Relaxed structures: Ia-3 Dy2O3(110) on P63/mmc InSe(0001)

2 cells of Dy2O3(110) on 11 of InSe(0001), with [001] along [5-4-10]; the film is strained by +2.1% and −4.3% in the plane and +0.9% along its normal. The learned potential PET-MAD placed the film on the substrate, for up to three pairs of terminations. DFT then relaxed up to 6 Å on each side of the interface, with the rest of the substrate held and the rest of the film rigid, and the same atoms of each slab alone.

The strained slab of Ia-3 Dy2O3(110) alone (80 Dy and 120 O atoms), relaxed in r2SCAN+rVV10:
200
Lattice="-2.0128 10.4589 0 -14.0897 -3.4863 0 0 0 30.72" pbc="T T F"
O -7.22 -1.551 6.721
Dy -12.62 -1.181 6.727
O -4.038 -0.065 6.686
O -11.163 0.436 6.697
O -12.089 3.422 6.686
O -1.182 5.421 6.721
Dy -6.582 5.791 6.727
O -5.124 7.408 6.697
Dy -9.282 -0.718 6.944
O -0.162 0.833 6.935
O -8.214 4.319 6.935
Dy -3.243 6.254 6.944
Dy -2.29 1.09 7.016
Dy -10.341 4.576 7.016
O -10.933 -2.341 7.061
O -4.894 4.632 7.061
Dy -6.109 0.326 7.17
O -8.197 1.12 7.199
Dy -14.161 3.812 7.17
O -2.159 8.092 7.199
Dy -11.749 1.761 8.321
Dy -5.71 8.734 8.32
O -2.459 2.716 8.376
O -10.51 6.203 8.376
O -13.182 -0.16 8.513
O -7.143 6.812 8.513
O -5.887 2.091 8.596
Dy -8.015 2.735 8.605
O -13.938 5.577 8.596
Dy -1.976 9.707 8.605
Dy -1.028 4.454 8.708
Dy -9.079 7.94 8.708
O -2.162 -0.125 8.79
O -10.213 3.362 8.79
O -8.991 -1.424 8.983
O -5.652 -0.776 9.013
O -13.703 2.71 9.013
Dy -4.385 3.676 8.986
O -2.952 5.549 8.984
Dy -12.436 7.162 8.986
O -11.302 0.89 10.413
O -7.997 1.255 10.409
Dy -2.019 1.5 10.379
Dy -10.071 4.987 10.379
O -5.264 7.862 10.413
O -1.958 8.228 10.409
O -13.996 -2.798 10.512
O -7.958 4.174 10.512
Dy -12.888 -0.821 10.636
Dy -5.823 0.883 10.586
Dy -13.875 4.37 10.586
Dy -6.85 6.152 10.636
O -11.104 -2.059 10.716
O -5.066 4.914 10.716
O -4.047 2.235 10.762
O -0.954 3.433 10.788
O -12.099 5.721 10.762
O -9.005 6.92 10.788
Dy -9.5 -0.348 10.858
Dy -3.461 6.624 10.858
O -5.537 -0.682 12.15
O -13.589 2.804 12.15
O -2.257 0.268 12.219
Dy -8.284 2.692 12.208
O -10.309 3.754 12.219
Dy -2.246 9.665 12.208
O -8.893 -1.832 12.432
O -2.855 5.141 12.432
Dy -11.581 1.872 12.481
O -6.218 2.089 12.532
Dy -4.535 3.614 12.482
O -14.269 5.575 12.532
Dy -12.586 7.101 12.482
Dy -5.542 8.844 12.481
O -12.852 -0.011 12.743
O -6.814 6.961 12.743
O -9.575 0.939 12.813
Dy -14.876 1.051 12.754
O -3.536 7.912 12.813
Dy -8.838 8.024 12.754
Dy -5.619 0.631 14.109
Dy -13.671 4.117 14.109
O -11.065 -1.993 14.212
O -0.086 0.283 14.193
O -8.137 3.77 14.193
O -5.026 4.98 14.212
Dy -2.216 1.079 14.349
O -4.012 2.316 14.265
Dy -10.268 4.565 14.349
O -12.063 5.803 14.265
Dy -9.303 -0.63 14.381
Dy -3.264 6.343 14.381
O -3.811 -0.608 14.51
O -11.862 2.878 14.51
O -1.108 3.057 14.457
O -9.159 6.544 14.457
Dy -13.075 -1.257 14.623
O -7.111 -0.979 14.559
O -15.162 2.508 14.559
Dy -7.036 5.715 14.623
O -9.469 0.989 15.929
O -3.43 7.961 15.929
O -6.134 1.634 16.037
Dy -4.721 3.522 16.006
O -14.185 5.12 16.037
Dy -12.772 7.008 16.006
O -12.947 0.406 16.138
O -6.909 7.378 16.138
Dy -8.056 2.743 16.253
Dy -1.014 4.488 16.254
Dy -9.065 7.975 16.254
Dy -2.017 9.715 16.253
O -9.21 -1.89 16.37
O -3.171 5.082 16.37
O -1.928 0.366 16.471
Dy -11.392 1.965 16.5
O -9.979 3.852 16.471
Dy -5.353 8.938 16.5
O -12.684 -2.474 16.577
O -6.646 4.499 16.577
Dy -9.079 -0.228 17.885
O -0.956 2.981 17.949
O -9.007 6.467 17.949
Dy -3.041 6.745 17.885
O -4.254 2.607 17.998
O -12.305 6.094 17.998
O -6.956 -1.057 18.052
Dy -12.851 -0.855 18.125
O -15.008 2.429 18.052
Dy -6.812 6.118 18.125
O -4.051 -0.318 18.242
Dy -5.848 0.92 18.158
O -12.102 3.168 18.242
Dy -13.899 4.406 18.158
O -11.089 0.507 18.296
O -7.978 1.717 18.315
O -5.05 7.479 18.296
O -1.94 8.69 18.315
Dy -2.446 1.369 18.398
Dy -10.497 4.855 18.398
O -12.607 -2.436 19.681
O -6.568 4.536 19.681
O -9.307 -1.476 19.757
Dy -1.252 4.437 19.756
O -3.269 5.497 19.757
Dy -9.304 7.923 19.756
O -1.852 -0.092 20.003
Dy -11.593 1.888 20.022
O -9.903 3.395 20.003
Dy -4.536 3.608 20.008
Dy -12.587 7.094 20.008
Dy -5.554 8.86 20.022
O -13.272 0.357 20.061
O -7.233 7.33 20.061
O -5.803 1.73 20.317
Dy -7.824 2.792 20.278
O -13.855 5.216 20.317
Dy -15.875 6.278 20.278
O -2.527 2.661 20.373
O -10.578 6.147 20.373
O -7.136 -1.423 21.729
Dy -12.678 -1.066 21.669
O -1.097 5.55 21.729
Dy -6.64 5.907 21.669
O -4.029 -0.258 21.803
O -11.056 0.581 21.762
O -12.08 3.228 21.803
O -5.018 7.553 21.762
Dy -9.263 -0.636 21.914
Dy -3.224 6.337 21.914
O -10.863 -2.345 22.007
Dy -2.271 1.102 22.028
Dy -10.322 4.589 22.028
O -4.825 4.628 22.007
O -14.151 -2.731 22.123
O -8.12 1.343 22.072
O -8.112 4.242 22.123
O -2.081 8.315 22.072
Dy -5.991 0.544 22.349
Dy -14.042 4.03 22.349
O -2.477 2.783 23.43
O -10.528 6.269 23.43
O -13.2 -0.063 23.518
Dy -11.833 1.787 23.508
O -7.162 6.91 23.518
Dy -5.794 8.76 23.508
Dy -8.06 2.783 23.667
Dy -0.994 4.543 23.687
Dy -9.045 8.029 23.687
Dy -2.022 9.756 23.667
O -5.929 2.322 23.792
O -13.981 5.809 23.792
O -2.081 -0.418 23.901
O -10.132 3.068 23.901
Dy -4.264 3.757 23.869
Dy -12.315 7.244 23.869
O -9.056 -1.423 23.982
O -3.017 5.55 23.982
O -5.657 -0.8 24.061
O -13.708 2.686 24.061

The interface (80 Dy, 66 In, 120 O and 66 Se atoms), relaxed in r2SCAN+rVV10:
332
Lattice="-2.0128 10.4589 0 -14.0897 -3.4863 0 0 0 56" pbc="T T F"
Se -14.083 -1.156 6.843
Se -10.058 -1.156 6.843
Se -6.032 -1.156 6.843
Se -12.07 2.33 6.843
Se -8.045 2.33 6.843
Se -4.019 2.33 6.843
Se -14.083 5.816 6.843
Se -10.058 5.816 6.843
Se -6.032 5.816 6.843
Se -2.006 5.816 6.843
Se -4.019 9.303 6.843
In -12.071 -2.317 8.113
In -14.084 1.17 8.113
In -10.058 1.17 8.113
In -6.033 1.17 8.113
In -2.007 1.17 8.113
In -12.071 4.656 8.113
In -8.045 4.656 8.113
In -4.02 4.656 8.113
In -10.058 8.142 8.113
In -6.033 8.142 8.113
In -2.007 8.142 8.113
In -12.077 -2.324 10.911
In -14.09 1.162 10.911
In -10.064 1.162 10.911
In -6.038 1.162 10.911
In -2.013 1.162 10.911
In -12.077 4.648 10.911
In -8.051 4.648 10.911
In -4.026 4.648 10.911
In -10.064 8.135 10.911
In -6.038 8.135 10.911
In -2.013 8.135 10.911
Se -14.09 -1.162 12.178
Se -10.064 -1.162 12.178
Se -6.038 -1.162 12.178
Se -12.077 2.324 12.178
Se -8.051 2.324 12.178
Se -4.026 2.324 12.178
Se -14.09 5.811 12.178
Se -10.064 5.811 12.178
Se -6.038 5.81 12.178
Se -2.013 5.811 12.178
Se -4.026 9.297 12.178
Se -12.077 -2.324 15.307
Se -14.09 1.162 15.307
Se -10.064 1.162 15.307
Se -6.038 1.162 15.307
Se -2.013 1.162 15.307
Se -12.077 4.648 15.307
Se -8.051 4.648 15.307
Se -4.026 4.648 15.307
Se -10.064 8.135 15.307
Se -6.038 8.135 15.307
Se -2.013 8.135 15.307
In -14.09 -1.162 16.575
In -10.064 -1.162 16.575
In -6.038 -1.162 16.575
In -12.077 2.324 16.575
In -8.051 2.324 16.575
In -4.026 2.324 16.575
In -14.09 5.811 16.575
In -10.064 5.811 16.575
In -6.038 5.81 16.575
In -2.013 5.811 16.575
In -4.026 9.297 16.575
In -14.09 -1.162 19.366
In -10.064 -1.162 19.366
In -6.038 -1.162 19.366
In -12.077 2.324 19.366
In -8.051 2.324 19.366
In -4.026 2.324 19.366
In -14.09 5.811 19.366
In -10.064 5.811 19.366
In -6.038 5.81 19.366
In -2.013 5.811 19.366
In -4.026 9.297 19.366
Se -12.077 -2.324 20.634
Se -14.09 1.162 20.634
Se -10.064 1.162 20.634
Se -6.038 1.162 20.634
Se -2.013 1.162 20.634
Se -12.077 4.648 20.634
Se -8.051 4.648 20.634
Se -4.026 4.648 20.634
Se -10.064 8.135 20.634
Se -6.038 8.135 20.634
Se -2.013 8.135 20.634
Se -14.09 -1.162 23.763
Se -10.064 -1.162 23.763
Se -6.038 -1.162 23.763
Se -12.077 2.324 23.763
Se -8.051 2.324 23.763
Se -4.026 2.324 23.763
Se -14.09 5.811 23.763
Se -10.064 5.811 23.763
Se -6.038 5.81 23.763
Se -2.013 5.811 23.763
Se -4.026 9.297 23.763
In -14.093 1.169 25.034
In -10.072 1.158 25.017
In -6.041 1.165 24.997
In -2.013 1.163 25.024
In -12.068 4.641 25.021
In -8.052 4.646 25.031
In -10.065 8.138 25.041
In -6.034 8.13 24.999
In -2.01 8.135 25.02
In -12.072 -2.321 25.053
In -4.031 4.652 25.072
In -10.085 1.02 27.778
In -6.016 1.128 27.756
In -14.15 1.195 27.833
In -2.021 1.162 27.82
In -12.078 4.637 27.812
In -8.036 4.633 27.821
In -6.046 8.089 27.765
In -2.001 8.081 27.807
In -10.1 8.162 27.837
In -12.006 -2.309 27.871
In -4.016 4.691 27.9
Se -5.999 -1.168 29.05
Se -8.088 2.251 28.993
Se -14.093 -1.146 29.09
Se -12.06 2.284 29.067
Se -4.055 2.309 29.071
Se -14.072 5.781 29.076
Se -10.05 5.802 29.054
Se -6.077 5.81 29.132
Se -4.028 9.28 29.062
Se -10.039 -1.187 29.224
Se -2.027 5.833 29.189
O -3.881 4.165 31.681
O -11.993 7.623 31.674
Dy -12.782 0.649 31.835
O -14.708 1.677 31.765
Dy -6.803 7.583 31.837
O -8.746 8.611 31.818
O -10.664 0.162 31.884
O -15.378 6.311 31.929
O -4.684 7.124 31.926
O -7.239 2.807 31.967
Dy -8.969 1.553 32.11
Dy -1.929 3.306 32.109
Dy -10.043 6.757 32.127
Dy -3.005 8.534 32.105
Dy -5.143 2.512 32.316
Dy -13.274 5.979 32.292
O -13.91 -1.008 32.441
O -3.133 1.472 32.397
O -11.27 4.935 32.359
O -7.932 5.913 32.378
Dy -10.137 -1.428 33.425
Dy -4.076 5.553 33.423
O -8.515 0.239 33.712
O -12.593 1.678 33.704
O -9.493 2.864 33.676
O -2.471 7.21 33.693
O -6.579 8.637 33.7
O -3.471 9.82 33.701
Dy -13.767 -2.737 33.773
Dy -14.734 2.5 33.834
Dy -7.699 4.229 33.769
Dy -6.7 -0.997 33.854
O -5.571 0.959 33.983
O -5.508 3.895 34.009
O -2.25 4.313 34
O -13.632 4.451 33.988
O -13.596 7.374 33.992
O -10.351 7.799 34.027
Dy -3.466 0.164 34.125
Dy -11.513 3.659 34.112
O -13.948 -1.131 35.414
O -7.905 5.842 35.398
O -10.603 -0.48 35.483
Dy -9.21 1.419 35.515
O -4.557 6.494 35.487
Dy -3.165 8.385 35.513
O -3.328 1.796 35.644
O -11.378 5.282 35.64
Dy -12.53 0.618 35.742
Dy -5.488 2.397 35.748
Dy -13.54 5.888 35.744
Dy -6.487 7.589 35.742
O -7.645 2.989 35.826
O -15.698 6.475 35.83
O -14.449 1.75 35.951
Dy -1.768 3.35 35.981
Dy -9.82 6.833 35.987
O -8.409 8.713 35.96
O -11.101 2.387 36.069
O -5.064 9.356 36.071
Dy -13.551 -2.33 37.361
O -5.428 0.878 37.425
O -13.479 4.365 37.425
Dy -7.512 4.642 37.361
O -8.726 0.505 37.475
O -5.39 3.813 37.528
O -13.441 7.3 37.528
O -2.687 7.477 37.475
Dy -10.32 -1.183 37.635
Dy -3.232 0.529 37.602
Dy -11.284 4.016 37.602
Dy -4.281 5.79 37.635
O -2.484 4.552 37.718
O -10.535 8.039 37.718
O -12.45 -0.385 37.791
O -1.47 1.891 37.772
O -9.522 5.377 37.772
O -6.411 6.587 37.791
Dy -6.917 -0.734 37.875
Dy -14.969 2.753 37.875
Dy -5.711 2.333 39.23
O -11.016 2.445 39.171
O -7.735 3.395 39.241
Dy -13.762 5.819 39.23
O -15.787 6.881 39.241
O -4.977 9.418 39.171
O -14.371 1.296 39.454
Dy -9.008 1.513 39.503
Dy -1.961 3.255 39.503
Dy -10.012 6.742 39.503
O -8.333 8.268 39.454
Dy -2.969 8.485 39.503
O -3.645 1.73 39.554
O -11.696 5.216 39.554
O -10.279 -0.371 39.764
O -7.001 0.58 39.834
Dy -12.303 0.692 39.776
O -15.053 4.066 39.834
O -4.241 6.602 39.764
Dy -6.265 7.665 39.776
Dy -3.046 0.272 41.13
Dy -11.097 3.758 41.13
O -5.564 3.41 41.215
O -2.453 4.621 41.234
O -13.615 6.897 41.215
O -10.504 8.107 41.234
O -1.439 1.957 41.287
O -9.49 5.443 41.287
Dy -13.733 -2.767 41.371
Dy -6.729 -0.989 41.403
Dy -14.781 2.498 41.403
Dy -7.694 4.206 41.371
O -12.624 -0.788 41.478
O -9.289 2.519 41.531
O -6.586 6.184 41.478
O -3.25 9.492 41.531
Dy -10.502 -1.616 41.645
O -12.589 2.149 41.581
Dy -4.463 5.356 41.645
O -6.55 9.121 41.581
O -6.895 0.629 42.951
Dy -2.148 3.163 43.028
O -14.946 4.116 42.951
Dy -10.199 6.649 43.028
O -3.56 1.275 43.059
O -11.612 4.761 43.059
O -10.374 0.047 43.16
O -4.336 7.019 43.16
Dy -12.53 0.643 43.275
Dy -5.482 2.384 43.275
Dy -13.534 5.87 43.275
Dy -6.492 7.616 43.275
O -14.688 1.237 43.392
O -8.649 8.21 43.392
Dy -8.818 1.606 43.522
O -7.406 3.493 43.492
O -15.457 6.98 43.492
Dy -2.78 8.579 43.522
O -4.073 4.139 43.599
O -12.124 7.626 43.599
Dy -6.504 -0.561 44.905
Dy -14.555 2.925 44.905
O -12.465 -0.886 44.951
O -12.423 2.078 45.049
O -1.656 2.228 45.009
O -9.707 5.714 45.009
O -6.426 6.087 44.951
O -6.384 9.051 45.049
Dy -10.256 -1.212 45.145
Dy -4.217 5.761 45.145
Dy -3.271 0.561 45.169
Dy -11.322 4.048 45.169
O -8.512 0.173 45.335
O -9.523 2.81 45.288
O -2.474 7.146 45.335
O -3.484 9.783 45.288
Dy -13.96 -2.504 45.397
O -5.399 1.394 45.365
Dy -7.922 4.469 45.397
O -13.451 4.881 45.365
Dy -12.727 0.575 46.745
O -14.767 1.621 46.724
O -3.94 4.178 46.74
Dy -6.688 7.547 46.745
O -11.991 7.664 46.74
O -8.728 8.594 46.724
O -7.342 3.03 47.049
O -15.393 6.516 47.049
O -10.692 -0.061 47.079
Dy -1.944 3.237 47.067
Dy -9.995 6.723 47.067
O -4.654 6.912 47.079
Dy -9.036 1.475 47.188
Dy -2.997 8.447 47.188
O -3.215 1.335 47.322
O -11.267 4.822 47.322
O -14.019 -1.176 47.403
Dy -5.268 2.414 47.447
O -7.981 5.796 47.403
Dy -13.32 5.9 47.447
Dy -10.001 -1.569 48.611
O -12.564 1.698 48.645
Dy -3.962 5.404 48.611
O -6.526 8.671 48.645
O -8.484 0.058 48.702
O -2.446 7.031 48.702
Dy -13.746 -2.749 48.815
Dy -6.697 -1.071 48.782
Dy -14.748 2.416 48.782
Dy -7.708 4.224 48.815
O -5.501 0.846 48.948
O -9.462 2.982 48.925
O -13.553 4.333 48.948
O -3.423 9.955 48.925
Dy -3.507 0.007 49.024
Dy -11.559 3.493 49.024
O -2.132 4.231 49.024
O -10.183 7.717 49.024
O -5.625 4.07 49.106
O -13.677 7.556 49.106

The strained slab of Ia-3 Dy2O3(110) alone (80 Dy and 120 O atoms), relaxed in r2SCAN+rVV10:
200
Lattice="-2.0128 10.4589 0 -14.0897 -3.4863 0 0 0 30.72" pbc="T T F"
O -14.709 1.65 6.728
O -3.918 4.134 6.664
O -11.969 7.62 6.664
O -8.67 8.623 6.728
O -10.684 0.159 6.837
Dy -12.807 0.596 6.82
O -4.645 7.132 6.837
Dy -6.768 7.569 6.82
O -7.275 2.775 6.865
O -15.326 6.261 6.865
Dy -8.984 1.52 7.08
Dy -1.97 3.306 7.055
Dy -10.021 6.793 7.055
Dy -2.946 8.492 7.08
O -13.952 -1.066 7.332
O -3.17 1.454 7.324
Dy -5.183 2.498 7.266
O -11.221 4.94 7.324
O -7.914 5.906 7.332
Dy -13.234 5.985 7.266
Dy -10.128 -1.437 8.37
Dy -4.09 5.535 8.37
O -9.493 2.835 8.642
O -3.454 9.808 8.642
Dy -13.758 -2.752 8.716
O -8.508 0.216 8.672
O -12.596 1.648 8.669
Dy -7.719 4.221 8.716
O -2.469 7.189 8.672
O -6.558 8.62 8.669
Dy -6.68 -1.007 8.79
Dy -14.731 2.479 8.79
O -5.569 0.946 8.947
O -13.621 4.433 8.947
O -5.538 3.882 8.959
O -2.264 4.305 8.959
O -13.589 7.368 8.959
O -10.315 7.791 8.959
Dy -3.455 0.164 9.068
Dy -11.506 3.65 9.068
O -13.944 -1.142 10.353
O -10.6 -0.491 10.446
O -7.906 5.83 10.353
O -4.561 6.482 10.446
Dy -9.206 1.403 10.475
Dy -3.167 8.376 10.475
O -3.325 1.787 10.597
O -11.376 5.273 10.597
Dy -12.524 0.609 10.707
Dy -5.49 2.388 10.702
Dy -13.541 5.874 10.702
Dy -6.486 7.582 10.707
O -7.647 2.978 10.787
O -15.698 6.464 10.787
O -14.448 1.736 10.911
Dy -1.766 3.34 10.936
Dy -9.817 6.826 10.936
O -8.409 8.709 10.911
O -11.099 2.377 11.027
O -5.06 9.35 11.027
Dy -13.549 -2.341 12.319
Dy -7.51 4.631 12.319
O -8.724 0.494 12.433
O -5.426 0.867 12.383
O -13.477 4.354 12.383
O -2.685 7.467 12.433
O -5.388 3.802 12.486
O -13.439 7.289 12.486
Dy -10.318 -1.194 12.593
Dy -3.231 0.518 12.56
Dy -11.282 4.005 12.56
Dy -4.28 5.779 12.593
O -12.448 -0.396 12.749
O -1.469 1.88 12.73
O -2.482 4.542 12.676
O -9.52 5.366 12.73
O -6.41 6.576 12.749
O -10.534 8.028 12.676
Dy -6.916 -0.744 12.833
Dy -14.967 2.742 12.833
O -11.014 2.434 14.129
O -4.975 9.407 14.129
Dy -5.709 2.322 14.187
O -7.734 3.384 14.199
Dy -13.761 5.809 14.187
O -15.785 6.871 14.199
O -14.369 1.285 14.412
O -8.331 8.257 14.412
Dy -9.006 1.502 14.461
O -3.643 1.719 14.512
Dy -1.96 3.244 14.461
O -11.694 5.205 14.512
Dy -10.011 6.731 14.461
Dy -2.968 8.474 14.461
O -10.277 -0.382 14.722
Dy -12.302 0.681 14.733
O -4.239 6.591 14.722
Dy -6.263 7.654 14.733
O -7 0.569 14.792
O -15.051 4.055 14.792
Dy -3.044 0.261 16.088
Dy -11.096 3.747 16.088
O -1.437 1.946 16.245
O -5.562 3.4 16.172
O -2.451 4.61 16.192
O -9.488 5.433 16.245
O -13.614 6.886 16.172
O -10.503 8.096 16.192
Dy -13.731 -2.777 16.329
Dy -7.693 4.195 16.329
Dy -6.728 -1 16.36
O -12.623 -0.799 16.436
Dy -14.779 2.487 16.36
O -6.584 6.173 16.436
O -12.587 2.138 16.538
O -9.287 2.508 16.489
O -6.549 9.11 16.538
O -3.249 9.481 16.489
Dy -10.5 -1.627 16.602
Dy -4.462 5.346 16.602
O -6.894 0.618 17.908
O -14.945 4.105 17.908
O -3.559 1.264 18.017
Dy -2.146 3.152 17.986
O -11.61 4.75 18.017
Dy -10.197 6.638 17.986
O -10.372 0.036 18.118
O -4.334 7.008 18.118
Dy -12.529 0.632 18.233
Dy -5.481 2.373 18.233
Dy -13.532 5.859 18.233
Dy -6.49 7.605 18.233
O -14.686 1.226 18.35
O -8.648 8.199 18.35
Dy -8.817 1.595 18.479
O -7.404 3.482 18.45
O -15.455 6.969 18.45
Dy -2.778 8.568 18.479
O -4.071 4.128 18.557
O -12.122 7.615 18.557
O -12.463 -0.897 19.909
Dy -6.502 -0.572 19.863
Dy -14.553 2.914 19.863
O -6.425 6.076 19.909
O -12.421 2.067 20.006
O -1.655 2.217 19.966
O -9.706 5.704 19.966
O -6.383 9.04 20.006
Dy -10.254 -1.223 20.102
Dy -3.269 0.55 20.127
Dy -11.321 4.037 20.127
Dy -4.215 5.75 20.102
O -9.521 2.799 20.246
O -3.482 9.772 20.246
O -8.511 0.162 20.293
O -5.398 1.383 20.323
O -13.449 4.87 20.323
O -2.472 7.135 20.293
Dy -13.958 -2.515 20.355
Dy -7.92 4.458 20.355
Dy -12.725 0.564 21.702
O -14.765 1.61 21.682
O -3.938 4.167 21.698
Dy -6.687 7.536 21.702
O -11.989 7.653 21.698
O -8.726 8.583 21.682
O -10.691 -0.072 22.037
O -7.34 3.019 22.007
Dy -1.943 3.226 22.025
O -15.391 6.506 22.007
Dy -9.994 6.712 22.025
O -4.652 6.901 22.037
Dy -9.034 1.464 22.146
Dy -2.996 8.436 22.146
O -3.214 1.325 22.28
O -11.265 4.811 22.28
O -14.018 -1.187 22.36
Dy -5.267 2.403 22.404
O -7.979 5.785 22.36
Dy -13.318 5.889 22.404
Dy -9.999 -1.579 23.569
O -12.563 1.688 23.603
Dy -3.96 5.393 23.569
O -6.524 8.66 23.603
Dy -6.695 -1.081 23.74
O -8.483 0.047 23.659
Dy -14.746 2.405 23.74
O -2.444 7.02 23.659
Dy -13.744 -2.76 23.773
Dy -7.706 4.213 23.773
O -5.5 0.836 23.905
O -9.46 2.971 23.883
O -13.551 4.322 23.905
O -3.422 9.944 23.883
Dy -3.506 -0.004 23.982
Dy -11.557 3.482 23.982
O -2.13 4.22 23.982
O -10.181 7.706 23.982
O -5.624 4.059 24.064
O -13.675 7.545 24.064
